Relaxed structures from a DFT study of Mg on Al's site in YAl3N4 (Cm)

They can include metastable forms and reference structures, such as a clean host or a free molecule. Learned potentials proposed many of the starting structures, and made any amorphous part.

A periodic cell (Al26MgN36Y9, charge +2, atomic moments summing to 0.7 μB), relaxed in r2SCAN:
72
Lattice="0 -9.8123 0 9.1326 0 5.0285 -8.6343 -4.9061 5.0669" pbc="T T T"
N 0.124 -8.231 1.257
N 0.124 -1.582 1.257
N 0.125 -4.908 1.386
Al 1.835 -8.19 2.018
Al 1.836 -1.622 2.019
Al 1.843 -4.907 2.093
Al -1.318 -8.171 2.457
Al -1.36 -4.907 2.475
Al -1.318 -1.64 2.455
Al 4.389 -9.811 2.655
N -1.237 -9.813 3.405
N 4.723 -4.908 3.399
N 4.584 -8.115 3.471
N -1.29 -6.549 3.509
N -1.291 -3.261 3.507
N 4.59 -1.7 3.464
N 1.251 -8.197 3.836
N 1.255 -1.612 3.839
N -4.582 -9.812 3.941
N -4.555 -6.518 4.037
N 1.295 -4.904 3.965
N -4.557 -3.294 4.034
Al 0.385 -9.812 4.389
Al 0.412 -6.583 4.416
Al 6.341 -4.908 4.43
Al 0.412 -3.228 4.415
Al -5.469 -11.441 4.491
Al -5.468 -8.185 4.492
Al 6.169 -7.995 4.467
Al -5.553 -4.907 4.491
Al 6.172 -1.822 4.465
Y -2.678 -9.814 5.038
Y 8.812 -9.813 4.956
Y 3.076 -11.497 5.098
Y -8.598 -11.428 5.061
Y -8.595 -8.197 5.062
Y 3.069 -8.125 5.1
Y 3.25 -4.909 5.069
Y -2.664 -6.398 5.245
Y -2.666 -3.42 5.24
N 0.292 -12.88 6.382
N -2.568 -11.517 6.379
N 3.375 -9.812 6.353
N 6.073 -8.188 6.438
N -2.566 -8.116 6.379
N 0.293 -6.749 6.383
N 3.442 -6.518 6.448
N 3.44 -3.295 6.444
N 6.076 -1.625 6.437
N -5.835 -11.442 6.495
N 0.122 -9.814 6.475
N -5.835 -8.184 6.495
N -5.753 -4.906 6.516
N 6.071 -4.906 6.481
Mg -0.203 -4.909 7.018
Al -0.796 -11.428 7.081
Al 5.083 -9.812 7.09
Al -0.794 -8.202 7.082
Al 5.137 -6.524 7.17
N -2.311 -4.907 7.241
Al 5.134 -3.289 7.169
Al 1.948 -13.02 7.513
Al -4.108 -11.425 7.477
Al 1.919 -9.814 7.507
Al -4.107 -8.205 7.475
Al 1.948 -6.604 7.515
N 2.054 -11.427 8.501
N 2.056 -8.201 8.499
N -1.713 -4.9 8.521
N 1.856 -4.907 8.499
N -1.401 -11.453 8.961
N -1.399 -8.175 8.962

A periodic cell (Al53MgN72Y18, charge -1), relaxed in r2SCAN:
144
Lattice="-6.4205 -3.2708 -10.0826 -5.9223 -11.4476 0.0128 -11.8446 6.5415 0.0256" pbc="T T T"
Y -12.348 -8.181 -10.063
Y -18.258 -3.271 -10.052
Y -12.339 -1.632 -10.066
Y -24.173 -8.18 -10.04
N -18.231 -8.176 -8.763
N -12.199 -13.081 -8.723
N -15.359 -9.963 -8.686
N -12.174 -9.819 -8.727
N -12.174 -6.541 -8.727
N -15.356 -6.39 -8.685
N -18.109 -4.897 -8.699
N -12.195 -3.277 -8.725
N -18.115 -1.631 -8.706
N -12.193 -0.007 -8.712
N -18.122 1.631 -8.705
N -21.404 -8.177 -8.577
N -9.518 -8.18 -8.606
N -21.365 -4.911 -8.581
N -9.521 -4.912 -8.607
N -15.439 -3.234 -8.605
N -9.524 -1.67 -8.617
N -15.448 0.009 -8.599
Al -10.482 -9.818 -7.986
Mg -16.357 -8.176 -7.964
Al -22.338 -6.542 -7.955
Al -10.483 -6.544 -7.985
Al -16.384 -4.888 -7.993
Al -10.491 -3.281 -7.985
Al -16.406 -1.622 -7.972
Al -10.469 -0.015 -8.007
Al -16.415 1.637 -7.965
Al -13.689 -9.842 -7.652
Al -19.621 -8.177 -7.599
Al -13.687 -6.516 -7.649
Al -19.591 -4.914 -7.595
Al -7.758 -4.911 -7.625
Al -13.677 -3.264 -7.614
Al -19.597 -1.638 -7.598
Al -7.761 -1.645 -7.631
Al -13.674 0.007 -7.607
N -13.582 -8.18 -6.672
N -13.552 -11.461 -6.629
N -19.491 -6.534 -6.598
N -7.635 -6.545 -6.638
N -13.55 -4.898 -6.626
N -19.475 -3.27 -6.615
N -7.631 -3.277 -6.642
N -13.554 -1.634 -6.626
N -13.574 1.629 -6.61
N -11.061 -9.812 -6.12
N -11.061 -6.544 -6.119
N -16.975 -4.908 -6.105
N -11.055 -3.27 -6.116
N -16.974 -1.633 -6.101
N -5.134 -1.635 -6.126
N -11.061 0.005 -6.12
N -16.984 1.634 -6.097
N -17.035 -8.177 -5.946
Al -11.947 -11.448 -5.605
Al -11.964 -8.177 -5.629
Al -17.876 -6.549 -5.558
Al -6.023 -6.544 -5.612
Al -11.943 -4.905 -5.602
Al -17.86 -3.277 -5.592
Al -6.022 -3.27 -5.614
Al -11.94 -1.628 -5.604
Al -11.959 1.646 -5.57
Y -9.131 -9.822 -5.037
Y -15.062 -8.172 -5.022
Y -9.136 -6.545 -5.031
Y -15.049 -4.914 -5.019
Y -9.128 -3.266 -5.032
Y -15.046 -1.638 -5.014
Y -3.212 -1.64 -5.03
Y -9.135 0.016 -5.04
Y -15.06 1.633 -5.003
N -8.985 -11.447 -3.673
N -8.982 -8.187 -3.695
N -14.906 -6.541 -3.663
N -8.976 -4.906 -3.691
N -14.902 -3.275 -3.666
N -8.985 -1.623 -3.698
N -14.911 -0.008 -3.658
N -8.989 1.64 -3.678
N -14.908 3.268 -3.656
N -12.24 -8.176 -3.571
N -6.31 -6.547 -3.574
N -12.232 -4.904 -3.56
N -6.31 -3.267 -3.574
N -12.236 -1.635 -3.558
N -6.311 0.008 -3.58
N -18.173 -6.53 -3.507
N -18.151 -3.277 -3.549
N -12.255 1.619 -3.52
Al -7.275 -8.19 -2.958
Al -7.278 -1.622 -2.959
Al -13.199 -6.54 -2.93
Al -19.125 -4.907 -2.907
Al -7.276 -4.907 -2.944
Al -13.196 -3.271 -2.925
Al -13.206 -0.006 -2.917
Al -7.282 1.643 -2.948
Al -13.204 3.269 -2.916
Al -10.466 -8.178 -2.582
Al -16.39 -6.54 -2.555
Al -10.454 -4.907 -2.572
Al -16.382 -3.278 -2.555
Al -4.547 -3.271 -2.576
Al -10.462 -1.635 -2.576
Al -16.393 -0.008 -2.552
Al -4.549 0.002 -2.586
Al -10.474 1.634 -2.572
N -10.347 -9.812 -1.589
N -10.328 -6.546 -1.606
N -16.254 -4.907 -1.566
N -4.427 -4.911 -1.593
N -10.327 -3.27 -1.603
N -16.266 -1.643 -1.567
N -4.423 -1.632 -1.593
N -10.344 -0.002 -1.586
N -10.343 3.27 -1.584
N -7.832 -8.204 -1.111
N -13.758 -6.544 -1.061
N -7.839 -4.905 -1.085
N -13.759 -3.267 -1.059
N -7.832 -1.604 -1.113
N -1.919 -0.006 -1.079
N -7.84 1.647 -1.079
N -13.771 -0.006 -1.049
N -13.775 3.266 -1.049
Al -8.728 -9.82 -0.565
Al -8.716 -6.57 -0.565
Al -2.812 -4.912 -0.564
Al -8.715 -3.24 -0.565
Al -2.809 -1.637 -0.564
Al -8.728 0.013 -0.569
Al -8.727 3.279 -0.56
Al -14.635 -4.906 -0.531
Al -14.651 -1.643 -0.537
Y -5.93 -8.177 0.011
Y -11.821 -6.542 0.024
Y -11.82 -3.266 0.026
Y -5.933 -1.642 0.011
Y -11.839 3.273 0.026

A periodic cell (Al53MgN72Y18, charge +1), relaxed in r2SCAN:
144
Lattice="-6.4205 -3.2708 -10.0826 -5.9223 -11.4476 0.0128 -11.8446 6.5415 0.0256" pbc="T T T"
Y -12.352 -11.449 -10.062
Y -12.355 -8.171 -10.056
Y -12.352 -4.898 -10.068
Y -18.255 -0.02 -10.055
Y -18.196 -9.674 -9.794
Y -18.175 -6.674 -9.773
N -12.205 -13.096 -8.722
N -15.328 -10.027 -8.704
N -12.203 -9.807 -8.714
N -12.193 -6.535 -8.71
N -15.324 -6.328 -8.7
N -18.133 -4.931 -8.668
N -12.218 -3.242 -8.736
N -18.149 -1.666 -8.711
N -12.22 0.028 -8.706
N -18.132 1.626 -8.709
N -21.352 -8.18 -8.557
N -9.539 -8.177 -8.604
N -21.399 -4.887 -8.572
N -9.541 -4.922 -8.614
N -15.461 -3.224 -8.611
N -9.536 -1.688 -8.624
N -15.481 -0.01 -8.608
Al -10.511 -13.064 -7.964
Al -10.517 -9.789 -7.977
N -17.913 -8.179 -7.976
Mg -15.865 -8.179 -8.04
Al -10.501 -6.549 -7.977
Al -16.367 -4.855 -7.98
Al -10.508 -3.29 -7.99
Al -16.443 -1.635 -7.968
Al -10.456 -0.055 -8.011
Al -16.436 1.612 -7.952
Al -13.674 -9.897 -7.618
Al -13.663 -6.454 -7.612
Al -19.678 -4.862 -7.595
Al -7.778 -4.92 -7.625
Al -13.692 -3.251 -7.616
Al -7.775 -1.67 -7.628
Al -19.63 -1.635 -7.598
Al -13.755 -0.037 -7.616
Al -19.751 -8.178 -7.422
N -13.591 -11.495 -6.611
N -13.777 -8.175 -6.639
N -7.679 -6.551 -6.621
N -19.626 -6.471 -6.579
N -13.577 -4.861 -6.591
N -19.511 -3.259 -6.592
N -7.67 -3.291 -6.635
N -13.573 -1.637 -6.615
N -13.71 1.565 -6.59
N -17.334 -8.178 -6.483
N -11.146 -9.794 -6.115
N -11.137 -6.56 -6.109
N -16.974 -4.895 -6.111
N -11.064 -3.282 -6.112
N -16.989 -1.632 -6.094
N -5.183 -1.639 -6.128
N -11.076 -0.013 -6.143
N -17.032 1.626 -6.105
Al -12.078 1.524 -5.652
Al -11.989 -11.453 -5.592
Al -12.06 -8.172 -5.58
Al -6.061 -6.554 -5.602
Al -17.996 -6.428 -5.64
Al -11.965 -4.897 -5.567
Al -17.886 -3.257 -5.581
Al -6.064 -3.28 -5.617
Al -11.955 -1.659 -5.595
Y -15.376 -8.154 -5.068
Y -9.204 -9.786 -5.029
Y -9.201 -6.532 -5.016
Y -15.05 -4.904 -4.961
Y -9.148 -3.291 -5.002
Y -15.059 -1.665 -4.986
Y -3.308 -1.62 -4.974
Y -9.161 -0.011 -5.016
Y -15.16 1.604 -4.944
N -9.003 1.706 -3.757
N -8.994 -11.409 -3.67
N -9.009 -8.16 -3.67
N -14.886 -6.609 -3.681
N -9.012 -1.648 -3.665
N -18.137 -6.552 -3.6
N -6.314 -6.551 -3.555
N -9.028 -4.92 -3.628
N -14.867 -3.281 -3.6
N -6.33 -3.278 -3.571
N -14.902 -0.037 -3.634
N -6.337 0.011 -3.584
N -12.218 1.648 -3.613
N -14.914 3.264 -3.647
N -12.225 -8.174 -3.54
N -12.237 -4.914 -3.518
N -18.141 -3.276 -3.546
N -12.23 -1.643 -3.543
Al -7.287 -8.188 -2.957
Al -7.287 -1.625 -2.956
Al -7.3 1.673 -2.978
Al -13.177 -6.566 -2.89
Al -19.128 -4.891 -2.928
Al -7.3 -4.919 -2.925
Al -13.192 -0.018 -2.92
Al -13.202 3.265 -2.947
Al -13.159 -3.279 -2.848
Al -16.368 -6.541 -2.554
Al -4.562 -3.281 -2.564
Al -4.563 0.01 -2.573
Al -10.446 1.652 -2.576
Al -10.485 -8.169 -2.534
Al -10.497 -4.911 -2.495
Al -16.379 -3.274 -2.536
Al -10.488 -1.645 -2.541
Al -16.389 -0.028 -2.524
N -10.35 -9.821 -1.577
N -16.22 -4.92 -1.564
N -4.429 -4.919 -1.587
N -4.433 -1.637 -1.602
N -10.345 0.026 -1.607
N -10.333 3.286 -1.587
N -10.413 -6.556 -1.472
N -10.415 -3.257 -1.476
N -16.243 -1.661 -1.533
N -7.832 -8.221 -1.115
N -7.869 -4.907 -1.057
N -7.836 -1.595 -1.115
N -1.909 -0.025 -1.098
N -7.86 1.656 -1.11
N -13.757 3.261 -1.07
N -13.672 -6.534 -0.982
N -13.753 -0.001 -1.047
N -13.655 -3.283 -0.942
Al -8.73 -9.84 -0.57
Al -8.719 -6.606 -0.569
Al -2.809 -4.913 -0.565
Al -8.718 -3.21 -0.57
Al -2.813 -1.65 -0.577
Al -8.729 0.026 -0.583
Al -8.713 3.292 -0.55
Al -14.614 -4.908 -0.526
Al -14.625 -1.651 -0.509
Y -17.752 -4.915 0.031
Y -11.823 -0.042 0.02
Y -5.938 1.673 -0.011

A periodic cell (Al53MgN72Y18, charge +3, atomic moments summing to 1.4 μB), relaxed in r2SCAN:
144
Lattice="-6.4205 -3.2708 -10.0826 -5.9223 -11.4476 0.0128 -11.8446 6.5415 0.0256" pbc="T T T"
Y -6.443 -3.26 -10.068
Y -12.317 -1.542 -10.042
Y -18.119 -9.515 -9.797
N -16.773 -7.571 -8.978
N -15.953 -6.563 -8.96
N -12.082 -9.794 -8.756
N -12.056 -6.532 -8.774
N -18.184 -4.825 -8.781
N -12.187 -13.053 -8.735
N -15.181 -10.046 -8.659
N -12.169 -3.238 -8.736
N -18.074 -1.589 -8.706
N -12.104 0.159 -8.742
N -18.092 1.637 -8.707
N -21.392 -8.153 -8.61
N -9.436 -8.183 -8.616
N -21.351 -4.901 -8.589
N -9.464 -4.903 -8.609
N -15.435 -3.278 -8.584
N -9.501 -1.682 -8.615
N -15.399 0.017 -8.584
Al -10.336 -6.55 -8.1
Al -10.517 -13.016 -7.981
Al -10.418 -9.794 -7.993
Al -16.551 -4.717 -7.962
Al -10.464 -3.281 -7.988
Al -16.385 -1.601 -7.964
Al -10.378 -0.034 -8.001
Al -16.423 1.59 -7.959
Al -13.631 0.037 -7.652
Al -13.487 -9.952 -7.611
Al -19.631 -4.861 -7.632
Al -7.718 -4.903 -7.613
Al -13.641 -3.251 -7.619
Al -7.732 -1.663 -7.625
Al -19.544 -1.622 -7.584
Mg -15.647 -8.395 -7.547
Al -19.926 -8.133 -7.453
Al -12.89 -6.531 -7.188
N -19.398 -6.555 -6.715
N -13.512 -1.584 -6.671
N -13.46 1.733 -6.73
N -13.468 -11.514 -6.584
N -13.598 -8.223 -6.639
N -7.642 -6.534 -6.611
N -13.475 -4.864 -6.582
N -19.468 -3.272 -6.614
N -7.576 -3.279 -6.644
N -11.235 -6.571 -6.153
N -11.038 -9.839 -6.101
N -16.984 -4.905 -6.134
N -11.001 -3.241 -6.094
N -5.044 -1.656 -6.112
N -16.97 -1.638 -6.1
N -11.018 0.028 -6.136
N -16.929 1.616 -6.09
N -16.868 -8.171 -5.915
Al -17.802 -6.574 -5.59
Al -6.018 -6.547 -5.586
Al -17.865 -3.26 -5.566
Al -5.971 -3.282 -5.611
Al -11.91 -1.597 -5.619
Al -11.862 1.674 -5.577
Al -11.884 -11.501 -5.549
Al -11.935 -8.301 -5.481
Al -11.92 -4.779 -5.476
Y -9.23 -6.539 -5.083
Y -9.102 -9.807 -5.004
Y -20.883 -6.525 -4.984
Y -15.046 -4.936 -5.031
Y -9.059 -3.265 -5.021
Y -15.026 -1.647 -5.043
Y -9.091 0.014 -5.035
Y -14.987 1.613 -5.03
Y -14.937 -8.158 -4.795
N -9.004 -11.449 -3.665
N -9.051 -8.131 -3.697
N -9.047 -4.943 -3.69
N -14.941 -3.29 -3.701
N -9.01 -1.623 -3.68
N -14.954 -0.01 -3.687
N -14.941 3.254 -3.688
N -6.341 -6.55 -3.582
N -18.191 -6.533 -3.561
N -18.196 -3.273 -3.571
N -6.359 -3.284 -3.593
N -12.292 -1.615 -3.602
N -6.311 -0.018 -3.557
N -12.271 1.627 -3.559
N -8.972 1.578 -3.604
N -12.278 -8.192 -3.527
N -14.87 -6.465 -3.545
N -12.246 -4.893 -3.535
Al -7.315 -8.172 -2.977
Al -7.308 -4.945 -2.985
Al -13.239 -3.258 -2.951
Al -7.286 -1.63 -2.965
Al -19.135 -4.901 -2.91
Al -13.249 0 -2.95
Al -7.268 1.585 -2.874
Al -13.228 3.262 -2.933
Al -13.16 -6.507 -2.819
Al -10.524 -4.923 -2.576
Al -16.42 -3.272 -2.576
Al -4.587 -3.283 -2.596
Al -10.545 -1.59 -2.641
Al -16.434 -0.003 -2.572
Al -4.561 -0.018 -2.569
Al -10.487 1.634 -2.552
Al -10.489 -8.178 -2.526
Al -16.428 -6.523 -2.542
N -10.49 -3.235 -1.675
N -10.37 -9.829 -1.583
N -16.298 -4.902 -1.559
N -4.484 -4.912 -1.592
N -4.454 -1.654 -1.591
N -16.316 -1.644 -1.59
N -10.387 -0.004 -1.577
N -10.314 3.288 -1.577
N -10.444 -6.548 -1.488
N -7.877 -8.205 -1.142
N -7.927 -4.91 -1.125
N -13.829 -3.264 -1.091
N -7.885 -1.646 -1.101
N -13.826 -0.007 -1.096
N -1.933 -0.015 -1.096
N -13.785 3.256 -1.077
N -7.834 1.622 -1.022
N -13.624 -6.496 -0.927
Al -8.805 -3.259 -0.873
Al -8.741 -9.837 -0.579
Al -8.735 -6.597 -0.562
Al -14.675 -4.909 -0.581
Al -2.851 -4.907 -0.601
Al -14.716 -1.62 -0.572
Al -2.823 -1.643 -0.593
Al -8.762 0.001 -0.566
Al -8.685 3.299 -0.529
Y -5.971 -8.16 -0.013
Y -6.003 -4.893 0.002
Y -11.944 -3.165 -0.029
Y -5.962 -1.609 0.01
Y -11.916 0.105 -0.019
Y -11.851 3.3 0.009

A periodic cell (Al53MgN72Y18, atomic moments summing to 0.9 μB), relaxed in r2SCAN:
144
Lattice="-6.4205 -3.2708 -10.0826 -5.9223 -11.4476 0.0128 -11.8446 6.5415 0.0256" pbc="T T T"
Y -12.338 -8.178 -10.063
Y -18.251 -3.269 -10.054
Y -18.195 -9.803 -10.045
Y -24.166 -8.18 -10.041
Y -18.192 -6.55 -10.044
N -12.2 -13.082 -8.721
N -15.375 -9.961 -8.691
N -12.178 -9.819 -8.729
N -18.232 -8.177 -8.712
N -12.178 -6.536 -8.727
N -15.373 -6.392 -8.69
N -18.113 -4.907 -8.706
N -12.197 -3.273 -8.724
N -18.116 -1.632 -8.707
N -12.196 0.002 -8.719
N -18.122 1.631 -8.704
N -21.406 -8.175 -8.573
N -9.518 -8.177 -8.61
N -21.367 -4.908 -8.581
N -9.522 -4.91 -8.611
N -15.445 -3.235 -8.607
N -9.528 -1.669 -8.621
N -15.45 0.009 -8.597
Al -10.483 -9.812 -7.988
Al -22.343 -6.537 -7.952
Al -10.483 -6.541 -7.987
Al -16.382 -4.882 -7.986
Al -10.489 -3.282 -7.985
Al -16.407 -1.623 -7.97
Al -10.466 -0.021 -8.002
Al -16.42 1.633 -7.962
Mg -16.322 -8.175 -7.925
Al -13.689 -9.843 -7.653
Al -13.689 -6.512 -7.65
Al -19.664 -8.177 -7.591
Al -19.601 -4.904 -7.608
Al -7.76 -4.909 -7.628
Al -13.681 -3.265 -7.617
Al -19.6 -1.635 -7.603
Al -7.762 -1.643 -7.632
Al -13.683 -0.002 -7.619
N -13.585 -8.178 -6.678
N -13.548 -11.459 -6.631
N -19.475 -6.535 -6.621
N -7.632 -6.544 -6.639
N -13.55 -4.896 -6.626
N -19.47 -3.273 -6.622
N -7.626 -3.275 -6.642
N -13.552 -1.631 -6.63
N -13.558 1.632 -6.632
N -11.057 -9.811 -6.122
N -11.056 -6.543 -6.121
N -16.969 -4.908 -6.104
N -11.047 -3.267 -6.115
N -16.97 -1.633 -6.099
N -5.119 -1.636 -6.12
N -11.054 0.008 -6.12
N -16.969 1.633 -6.091
N -17.018 -8.174 -5.929
Al -11.94 -11.449 -5.604
Al -11.96 -8.177 -5.634
Al -17.86 -6.547 -5.551
Al -11.938 -4.902 -5.606
Al -17.854 -3.276 -5.592
Al -6.013 -3.27 -5.611
Al -11.935 -1.627 -5.606
Al -17.861 -0.002 -5.584
Al -11.941 1.648 -5.565
Y -9.127 -9.815 -5.04
Y -15.046 -8.167 -5.004
Y -20.957 -6.541 -4.994
Y -9.13 -6.542 -5.033
Y -15.045 -4.91 -5.011
Y -9.12 -3.268 -5.033
Y -15.041 -1.644 -5.009
Y -9.128 0.013 -5.041
Y -15.039 1.629 -5.003
N -8.985 -11.443 -3.679
N -8.982 -8.183 -3.697
N -8.976 -4.906 -3.684
N -14.893 -3.275 -3.656
N -8.985 -1.625 -3.698
N -14.91 -0.007 -3.659
N -8.985 1.634 -3.675
N -14.911 3.27 -3.661
N -12.24 -8.178 -3.574
N -14.895 -6.534 -3.65
N -6.312 -6.546 -3.571
N -12.229 -4.903 -3.561
N -6.314 -3.268 -3.574
N -12.236 -1.631 -3.56
N -6.312 0.006 -3.581
N -18.174 -6.524 -3.51
N -18.149 -3.275 -3.549
N -12.257 1.622 -3.525
Al -7.27 -8.189 -2.957
Al -7.274 -1.621 -2.959
Al -13.188 -6.539 -2.921
Al -19.123 -4.901 -2.905
Al -7.269 -4.907 -2.939
Al -13.187 -3.268 -2.918
Al -13.204 -0.004 -2.915
Al -7.278 1.639 -2.945
Al -13.201 3.272 -2.915
Al -10.471 -8.188 -2.596
Al -16.386 -6.536 -2.553
Al -10.465 -4.905 -2.591
Al -16.378 -3.276 -2.552
Al -4.551 -3.271 -2.58
Al -10.466 -1.621 -2.588
Al -16.391 -0.008 -2.551
Al -4.55 -0.001 -2.593
Al -10.471 1.641 -2.573
N -10.343 -9.813 -1.598
N -10.327 -6.548 -1.621
N -16.241 -4.905 -1.56
N -4.422 -4.908 -1.597
N -10.325 -3.264 -1.619
N -16.252 -1.643 -1.565
N -4.419 -1.632 -1.6
N -10.342 0.002 -1.59
N -10.333 3.275 -1.583
N -7.826 -8.202 -1.11
N -7.836 -4.905 -1.08
N -7.827 -1.606 -1.111
N -1.914 -0.003 -1.08
N -7.833 1.645 -1.075
N -13.768 3.27 -1.052
N -13.722 -6.542 -1.042
N -13.721 -3.266 -1.04
N -13.763 -0.001 -1.049
Al -8.724 -9.819 -0.568
Al -8.703 -6.572 -0.569
Al -2.806 -4.907 -0.566
Al -8.702 -3.239 -0.567
Al -2.804 -1.635 -0.568
Al -8.724 0.013 -0.569
Al -8.714 3.282 -0.557
Al -14.621 -4.904 -0.529
Al -14.636 -1.642 -0.535
Y -5.918 -8.181 0.008
Y -5.923 -1.635 0.008
Y -5.91 1.638 0.012
Y -11.833 3.273 0.025

A periodic cell (Al53MgN72Y18, charge +2, atomic moments summing to 0.7 μB), relaxed in r2SCAN:
144
Lattice="-6.4205 -3.2708 -10.0826 -5.9223 -11.4476 0.0128 -11.8446 6.5415 0.0256" pbc="T T T"
Y -18.188 -9.65 -9.848
Y -18.159 -6.692 -9.818
N -12.209 -13.098 -8.755
N -12.216 -3.225 -8.763
N -15.327 -10.025 -8.732
N -12.197 -9.809 -8.748
N -12.19 -6.528 -8.743
N -15.324 -6.324 -8.727
N -18.123 -4.971 -8.689
N -18.143 -1.675 -8.732
N -9.542 -1.68 -8.65
N -12.214 0.079 -8.727
N -18.135 1.62 -8.74
N -21.348 -8.18 -8.577
N -9.537 -8.177 -8.63
N -21.391 -4.891 -8.591
N -9.543 -4.918 -8.644
N -15.46 -3.225 -8.631
N -15.474 -0.007 -8.625
Mg -15.749 -8.176 -8.055
Al -10.524 -13.054 -7.992
Al -10.514 -9.788 -8.005
Al -10.498 -6.545 -8.006
Al -16.355 -4.857 -8
Al -10.505 -3.285 -8.014
Al -16.44 -1.637 -7.988
Al -10.448 -0.046 -8.034
Al -16.449 1.602 -7.978
N -17.865 -8.178 -7.856
Al -7.781 -4.921 -7.654
Al -7.777 -1.674 -7.659
Al -13.654 -9.907 -7.641
Al -13.644 -6.438 -7.633
Al -19.674 -4.866 -7.623
Al -13.688 -3.239 -7.641
Al -19.629 -1.637 -7.624
Al -13.751 -0.026 -7.643
Al -19.811 -8.176 -7.411
N -13.791 -8.173 -6.674
N -7.668 -3.293 -6.666
N -13.588 -11.5 -6.641
N -17.279 -8.176 -6.568
N -7.679 -6.553 -6.649
N -19.598 -6.484 -6.594
N -13.572 -4.848 -6.617
N -19.501 -3.269 -6.618
N -13.563 -1.62 -6.64
N -13.687 1.583 -6.602
N -5.181 -1.639 -6.158
N -11.068 -0.005 -6.157
N -11.152 -9.792 -6.146
N -11.143 -6.559 -6.139
N -16.965 -4.895 -6.125
N -11.057 -3.278 -6.136
N -16.983 -1.63 -6.115
N -17.033 1.624 -6.134
Al -11.988 -11.453 -5.618
Al -12.062 -8.17 -5.608
Al -6.065 -6.556 -5.625
Al -18.013 -6.367 -5.595
Al -11.959 -4.892 -5.596
Al -6.064 -3.281 -5.646
Al -17.883 -3.246 -5.598
Al -11.948 -1.662 -5.615
Al -12.098 1.47 -5.604
Y -9.205 -9.777 -5.063
Y -15.376 -8.152 -5.076
Y -9.202 -6.529 -5.046
Y -15.032 -4.901 -4.979
Y -9.138 -3.29 -5.027
Y -15.049 -1.665 -5.008
Y -3.316 -1.618 -4.995
Y -9.142 -0.011 -5.034
Y -15.172 1.603 -4.962
N -8.996 1.71 -3.776
N -8.991 -11.401 -3.702
N -9.007 -8.156 -3.699
N -14.877 -6.61 -3.701
N -9.025 -4.92 -3.65
N -9.006 -1.648 -3.686
N -14.893 -0.036 -3.655
N -14.909 3.265 -3.678
N -12.221 -8.172 -3.569
N -18.13 -6.548 -3.619
N -6.307 -6.549 -3.579
N -18.135 -3.274 -3.567
N -14.856 -3.278 -3.619
N -6.325 -3.28 -3.599
N -12.222 -1.641 -3.565
N -6.333 0.012 -3.612
N -12.21 1.649 -3.629
N -12.231 -4.912 -3.545
Al -7.286 -8.183 -2.985
Al -7.278 -1.626 -2.98
Al -7.289 1.674 -3
Al -13.205 3.267 -2.965
Al -13.164 -6.566 -2.919
Al -19.134 -4.873 -2.946
Al -7.295 -4.919 -2.95
Al -13.148 -3.277 -2.873
Al -13.191 -0.028 -2.93
Al -10.482 -8.174 -2.566
Al -16.354 -6.537 -2.565
Al -16.372 -3.271 -2.559
Al -4.558 -3.281 -2.588
Al -10.481 -1.637 -2.566
Al -4.56 0.013 -2.599
Al -10.43 1.653 -2.585
Al -10.495 -4.909 -2.528
Al -16.384 -0.029 -2.545
N -10.353 -9.82 -1.6
N -16.209 -4.917 -1.583
N -4.422 -4.919 -1.613
N -16.23 -1.661 -1.555
N -4.427 -1.635 -1.633
N -10.34 0.028 -1.625
N -10.324 3.29 -1.605
N -10.418 -6.558 -1.499
N -10.416 -3.251 -1.498
N -7.835 -8.217 -1.144
N -7.872 -4.906 -1.08
N -7.828 -1.593 -1.138
N -13.741 -0.002 -1.064
N -1.911 -0.019 -1.124
N -7.85 1.658 -1.13
N -13.754 3.262 -1.097
N -13.657 -6.535 -1.005
N -13.635 -3.284 -0.961
Al -8.73 -9.835 -0.595
Al -8.714 -6.605 -0.597
Al -14.606 -4.908 -0.552
Al -8.707 -3.205 -0.597
Al -2.81 -1.649 -0.603
Al -8.72 0.028 -0.602
Al -14.648 1.628 -0.561
Al -8.706 3.291 -0.569
Al -14.615 -1.65 -0.528
Y -5.934 -8.179 -0.013
Y -17.754 -4.922 0.003
Y -5.932 -4.897 -0.003
Y -5.921 -1.615 -0.011
Y -11.812 -0.056 0.008
Y -5.931 1.7 -0.023
Y -11.836 3.241 0.004

A periodic cell (Al26MgN36Y9, charge +3, net moment 2 μB), relaxed in HSE06:
72
Lattice="0 -9.8123 0 9.1326 0 5.0285 -8.6343 -4.9061 5.0669" pbc="T T T"
Y 0.039 -9.815 0.176
N 0.104 -4.95 1.331
N 0.102 -8.086 1.375
N 0.128 -1.726 1.38
Al 1.784 -8.097 2.11
Al 1.801 -4.926 2.084
Al 1.812 -1.741 2.1
Al -1.374 -4.983 2.438
Al -1.413 -1.641 2.395
Al -1.39 -8.177 2.462
Al 4.188 -9.782 2.61
N 4.709 -8.188 3.32
N -1.203 -9.847 3.389
N -1.417 -3.29 3.36
N 4.7 -1.55 3.355
N 4.64 -4.863 3.461
N -1.314 -6.599 3.558
N 1.185 -4.936 3.941
N -4.856 -3.338 3.943
N -4.605 -9.834 3.974
N 1.342 -8.231 3.952
N 1.267 -1.711 3.958
N 7.256 -9.83 4.093
N -4.494 -6.558 4.096
Al 0.281 -3.301 4.171
Al 0.403 -9.859 4.434
Al 6.329 -8.231 4.435
Al 6.339 -1.614 4.446
Al -5.477 -8.198 4.535
Al 0.39 -6.641 4.488
Al 6.267 -4.906 4.46
Al -5.563 -11.326 4.607
Al -5.555 -5.079 4.553
Y -2.913 -12.893 4.952
Y -2.678 -9.568 4.972
Y 3.201 -1.718 5.047
Y 3.268 -8.188 5.077
Y 3.112 -4.969 5.064
Y -2.562 -6.25 5.303
N -1.369 -4.265 6.125
N -0.536 -3.295 6.137
N -2.718 -11.277 6.277
N 3.328 -9.874 6.351
N -2.539 -7.998 6.411
N 3.446 -6.572 6.432
N 3.464 -3.345 6.354
N 0.068 -9.877 6.512
N -5.824 -8.21 6.54
N 6 -8.209 6.495
N 0.305 -6.787 6.46
N 6.065 -4.977 6.48
N -5.913 -4.929 6.504
N 5.993 -1.658 6.463
N -5.847 -11.432 6.557
Al 5.195 -3.338 7.006
Al -1.086 -11.273 7.119
Al 5.037 -9.848 7.114
Al -0.817 -8.202 7.139
Al 5.132 -6.578 7.183
Al -4.109 -11.367 7.492
Al 1.88 -9.87 7.5
Al -4.06 -8.162 7.494
Al 1.979 -6.72 7.496
Mg -0.177 -5.125 7.523
Al 2.623 -3.307 7.931
N 2.032 -11.469 8.535
N 2.059 -8.267 8.536
N 1.922 -5.003 8.482
N -1.524 -11.46 8.939
N -1.453 -8.191 8.999
Y 0.415 -11.455 10.026
Y 0.483 -8.212 10.077
